Relaxed structures: amorphous Al0.7Sn0.3O1.65 on GaN

The learned potential PET-MAD made the insulator by melting and quenching. DFT then relaxed each cell, the stacks only partly.

A periodic stack with two interfaces, and hydrogen caps where the channel is cut (Al32Ga120H18N120O85Sn14), relaxed in r2SCAN:
389
Lattice="9.5674 5.5237 0 -9.5674 5.5237 0 0 0 46.2866" pbc="T T T"
Ga -1.578 2.737 0.046
Ga 1.621 8.193 0.036
Ga -4.757 2.757 0.11
Ga 0.017 5.475 0.108
Ga 6.469 5.489 0.112
Ga -1.555 8.2 0.096
N 1.681 4.561 0.552
N -6.342 7.323 0.606
N -3.181 7.303 0.574
N 1.626 10.056 0.601
N 0.035 1.791 0.657
N -4.757 4.593 0.67
N -1.598 4.59 0.665
N 4.843 4.581 0.652
N 0.041 7.304 0.713
N 3.223 7.294 0.659
N 6.399 7.334 0.664
N -1.511 10.067 0.673
Ga -3.199 7.348 2.549
Ga -3.186 1.841 2.612
Ga 0.005 1.835 2.595
Ga -4.779 4.615 2.593
Ga -1.61 4.608 2.593
Ga 1.616 4.595 2.564
Ga 4.784 4.597 2.588
Ga -6.37 7.36 2.559
Ga 0.007 7.36 2.633
Ga 3.191 7.35 2.601
Ga -1.577 10.121 2.616
Ga 1.601 10.12 2.57
N 0 0 3.237
N -4.784 2.762 3.237
N -1.595 2.762 3.237
N 1.595 2.762 3.237
N 4.784 2.762 3.237
N -6.378 5.524 3.237
N -3.189 5.524 3.237
N 0 5.524 3.237
N 3.189 5.524 3.237
N 6.378 5.524 3.237
N -1.595 8.286 3.237
N 1.595 8.286 3.237
Ga 0 0 5.194
Ga -4.784 2.762 5.194
Ga -1.595 2.762 5.194
Ga 1.595 2.762 5.194
Ga 4.784 2.762 5.194
Ga -6.378 5.524 5.194
Ga -3.189 5.524 5.194
Ga 0 5.524 5.194
Ga 3.189 5.524 5.194
Ga 6.378 5.524 5.194
Ga -1.595 8.286 5.194
Ga 1.595 8.286 5.194
N -3.189 1.841 5.835
N 0 1.841 5.835
N 3.189 1.841 5.835
N -7.973 4.603 5.835
N -4.784 4.603 5.835
N -1.595 4.603 5.835
N 1.595 4.603 5.835
N 4.784 4.603 5.835
N 7.973 4.603 5.835
N -3.189 7.365 5.835
N 0 7.365 5.835
N 3.189 7.365 5.835
Ga -3.189 1.841 7.792
Ga 0 1.841 7.792
Ga 3.189 1.841 7.792
Ga -7.973 4.603 7.792
Ga -4.784 4.603 7.792
Ga -1.595 4.603 7.792
Ga 1.595 4.603 7.792
Ga 4.784 4.603 7.792
Ga 7.973 4.603 7.792
Ga -3.189 7.365 7.792
Ga 0 7.365 7.792
Ga 3.189 7.365 7.792
N 0 0 8.432
N -4.784 2.762 8.432
N -1.595 2.762 8.432
N 1.595 2.762 8.432
N 4.784 2.762 8.432
N -6.378 5.524 8.432
N -3.189 5.524 8.432
N 0 5.524 8.432
N 3.189 5.524 8.432
N 6.378 5.524 8.432
N -1.595 8.286 8.432
N 1.595 8.286 8.432
Ga 0 0 10.389
Ga -4.784 2.762 10.389
Ga -1.595 2.762 10.389
Ga 1.595 2.762 10.389
Ga 4.784 2.762 10.389
Ga -6.378 5.524 10.389
Ga -3.189 5.524 10.389
Ga 0 5.524 10.389
Ga 3.189 5.524 10.389
Ga 6.378 5.524 10.389
Ga -1.595 8.286 10.389
Ga 1.595 8.286 10.389
N -3.189 1.841 11.029
N 0 1.841 11.029
N 3.189 1.841 11.029
N -7.973 4.603 11.029
N -4.784 4.603 11.029
N -1.595 4.603 11.029
N 1.595 4.603 11.029
N 4.784 4.603 11.029
N 7.973 4.603 11.029
N -3.189 7.365 11.029
N 0 7.365 11.029
N 3.189 7.365 11.029
H -3.189 1.841 12.049
H 0 1.841 12.049
H 3.189 1.841 12.049
H -7.973 4.603 12.049
H -1.595 4.603 12.049
H 4.784 4.603 12.049
H -3.189 7.365 12.049
H 0 7.365 12.049
H 3.189 7.365 12.049
H -3.189 1.841 16.009
H 0 1.841 16.009
H 3.189 1.841 16.009
H -7.973 4.603 16.009
H -1.595 4.603 16.009
H 4.784 4.603 16.009
H -3.189 7.365 16.009
H 0 7.365 16.009
H 3.189 7.365 16.009
N -3.189 1.841 17.029
N 0 1.841 17.029
N 3.189 1.841 17.029
N -7.973 4.603 17.029
N -4.784 4.603 17.029
N -1.595 4.603 17.029
N 1.595 4.603 17.029
N 4.784 4.603 17.029
N 7.973 4.603 17.029
N -3.189 7.365 17.029
N 0 7.365 17.029
N 3.189 7.365 17.029
Ga 0 0 17.669
Ga -4.784 2.762 17.669
Ga -1.595 2.762 17.669
Ga 1.595 2.762 17.669
Ga 4.784 2.762 17.669
Ga -6.378 5.524 17.669
Ga -3.189 5.524 17.669
Ga 0 5.524 17.669
Ga 3.189 5.524 17.669
Ga 6.378 5.524 17.669
Ga -1.595 8.286 17.669
Ga 1.595 8.286 17.669
N 0 0 19.626
N -4.784 2.762 19.626
N -1.595 2.762 19.626
N 1.595 2.762 19.626
N 4.784 2.762 19.626
N -6.378 5.524 19.626
N -3.189 5.524 19.626
N 0 5.524 19.626
N 3.189 5.524 19.626
N 6.378 5.524 19.626
N -1.595 8.286 19.626
N 1.595 8.286 19.626
Ga -3.189 1.841 20.266
Ga 0 1.841 20.266
Ga 3.189 1.841 20.266
Ga -7.973 4.603 20.266
Ga -4.784 4.603 20.266
Ga -1.595 4.603 20.266
Ga 1.595 4.603 20.266
Ga 4.784 4.603 20.266
Ga 7.973 4.603 20.266
Ga -3.189 7.365 20.266
Ga 0 7.365 20.266
Ga 3.189 7.365 20.266
N -3.189 1.841 22.223
N 0 1.841 22.223
N 3.189 1.841 22.223
N -7.973 4.603 22.223
N -4.784 4.603 22.223
N -1.595 4.603 22.223
N 1.595 4.603 22.223
N 4.784 4.603 22.223
N 7.973 4.603 22.223
N -3.189 7.365 22.223
N 0 7.365 22.223
N 3.189 7.365 22.223
Ga 0 0 22.863
Ga -4.784 2.762 22.863
Ga -1.595 2.762 22.863
Ga 1.595 2.762 22.863
Ga 4.784 2.762 22.863
Ga -6.378 5.524 22.863
Ga -3.189 5.524 22.863
Ga 0 5.524 22.863
Ga 3.189 5.524 22.863
Ga 6.378 5.524 22.863
Ga -1.595 8.286 22.863
Ga 1.595 8.286 22.863
N 0 0 24.82
N -4.784 2.762 24.82
N -1.595 2.762 24.82
N 1.595 2.762 24.82
N 4.784 2.762 24.82
N -6.378 5.524 24.82
N -3.189 5.524 24.82
N 0 5.524 24.82
N 3.189 5.524 24.82
N 6.378 5.524 24.82
N -1.595 8.286 24.82
N 1.595 8.286 24.82
Ga -0.003 1.848 25.444
Ga 1.593 4.605 25.443
Ga 4.783 4.615 25.449
Ga 3.176 1.849 25.467
Ga -4.783 4.606 25.458
Ga -1.605 4.604 25.463
Ga -3.193 7.364 25.473
Ga 0 7.385 25.464
Ga 3.187 7.378 25.484
Ga 6.366 7.367 25.475
Ga -1.598 10.123 25.494
Ga 1.589 10.128 25.457
N -0.036 1.88 27.361
N 3.115 1.884 27.43
N -8.005 4.639 27.403
N -4.816 4.648 27.403
N -1.643 4.648 27.409
N 1.562 4.648 27.383
N 4.751 4.664 27.371
N -3.237 7.383 27.426
N -0.016 7.443 27.42
N 6.308 7.394 27.415
N 7.957 4.599 27.485
N 3.155 7.43 27.459
Ga -0.023 0.065 28.007
Ga -1.655 2.787 28.046
Ga 1.513 2.829 28.049
Ga 4.724 2.823 28.005
Ga -6.413 5.564 28.004
Ga -0.032 5.577 27.959
Ga 3.16 5.554 28.002
Ga -4.802 2.831 28.095
Ga -3.243 5.541 28.069
Ga 6.341 5.562 28.083
Ga -1.64 8.256 28.112
Ga 1.561 8.356 28.101
O 0.329 0.315 29.849
O -1.63 2.571 29.799
O 4.624 3.088 29.762
O 2.84 5.74 29.832
O -0.135 5.859 29.767
O 1.132 3.079 29.888
O -6.419 5.433 29.869
O 6.362 5.494 29.894
O -5.008 3.119 29.951
O -3.317 5.449 29.974
O -1.844 7.92 30.009
O 1.685 8.689 30.029
Al -0.213 1.969 30.529
Al -7.954 4.891 30.639
Al -1.701 6.068 30.731
Al -4.932 5.043 30.838
Sn 3.199 7.465 30.86
Sn 6.881 3.994 30.97
Sn 1.223 4.846 31.044
Al 3.992 2.823 31.308
O -0.676 4.73 31.783
O -5.386 6.666 31.842
O 2.619 3.663 32.056
O 1.866 6.532 32.074
O -0.218 1.871 32.223
O 5.517 3.253 32.192
O -1.299 10.04 32.195
O -5.408 4.261 32.427
O -7.915 5.274 32.377
O -2.492 6.243 32.362
O 4.368 7.147 32.488
Al -1.758 4.751 33.146
Al -3.777 7.234 33.08
Sn -0.209 0.239 33.286
Al -6.34 5.815 33.346
Al -4.574 3.036 33.446
O -2.988 3.666 33.799
Al 2.491 3.624 33.9
Sn 3.02 6.327 33.914
O 1.37 4.969 34.143
O -4.794 6.285 34.165
O 2.373 1.924 34.305
O 3.892 4.628 34.38
O -3.06 7.961 34.551
O -0.263 9.544 34.597
O -1.062 4.953 34.716
O 1.523 7.438 34.734
O -0.635 1.198 34.933
O -7.011 5.082 34.931
O 4.302 7.743 34.932
Al 0.304 6.044 35.207
Al -1.716 8.736 35.358
Sn 1.39 9.222 35.637
Al -2.288 4.032 35.717
Al -4.099 6.912 35.672
Al -7.264 6.732 36.005
O -0.877 7.285 36.021
O -2.923 2.385 36.182
O 7.298 4.714 36.194
O -3.27 5.441 36.212
Al 7.83 6.478 36.245
O -5.604 7.027 36.62
Al 4.946 7.31 36.571
O 1.131 5.745 36.753
O 1.435 2.529 37.037
O -3.206 7.985 37.15
O -1.235 4.395 37.275
O -7.956 5.549 37.273
O 3.39 7.136 37.501
O 1.171 8.622 37.495
Al 6.225 4.283 37.569
O 5.695 6.069 37.641
Sn -2.002 6.299 37.605
O -0.929 1.076 37.767
Sn 0.71 4.188 37.901
O 4.476 3.971 38.027
Al 1.529 6.946 38.102
Al 0.878 1.391 38.424
Sn -5.156 7.536 38.518
Al 1.496 9.906 38.733
O -0.375 6.625 38.794
O -3.668 6.076 38.86
Sn 4.06 5.749 38.952
O 2.052 5.398 39.06
O 7.148 4.333 39.2
O 0.16 2.915 39.311
Al 8.151 5.817 39.257
O -6.928 7.006 39.319
O -9.272 5.418 39.535
O -6.656 4.515 39.832
O 1.475 7.982 39.842
O 4.35 7.576 39.959
O -2.127 1.601 40.268
O -4.697 8.056 40.39
Al -1.165 3.184 40.526
O -2.018 4.7 40.562
O 5.205 5.363 40.635
Al -3.232 5.961 40.588
Al 3.016 8.483 40.627
Al 6.184 3.658 40.683
Sn -0.29 7.285 40.728
Al -6.454 6.047 40.794
O -2.279 7.522 40.837
Al 5.775 7.117 40.94
O -4.761 5.522 41.517
O -0.163 2.925 41.909
O -7.589 6.241 42.017
O -3.676 2.719 42.242
O 0.352 6.145 42.17
O 3.18 8.427 42.347
O -0.139 8.664 42.325
O 6.506 4.205 42.39
Sn -4.6 4.245 43.159
Sn -1.327 9.819 43.47
Sn -0.163 3.69 43.612
Al 0.128 7.143 43.626
Al -7.859 6.317 43.666
Al 5.252 4.577 43.758
Al 3.252 7.413 43.774
O 3.863 5.756 44.22
O -3.382 5.285 44.313
O -9.424 5.444 44.337
O 1.385 2.485 44.394
O 4.733 3.099 44.431
O -6.474 5.493 44.411
O -1.597 2.796 44.546
O -0.045 5.478 44.533
O 1.643 7.601 44.512
O 6.718 5.231 44.578
O -1.161 8.122 44.559
O 4.402 8.439 44.616
Ga -3.192 5.449 46.128
Ga -6.325 5.465 46.229
Ga 3.311 5.488 46.204
Ga -4.76 8.255 46.185
Ga 1.636 2.689 46.258
Ga 0.047 11.011 46.28
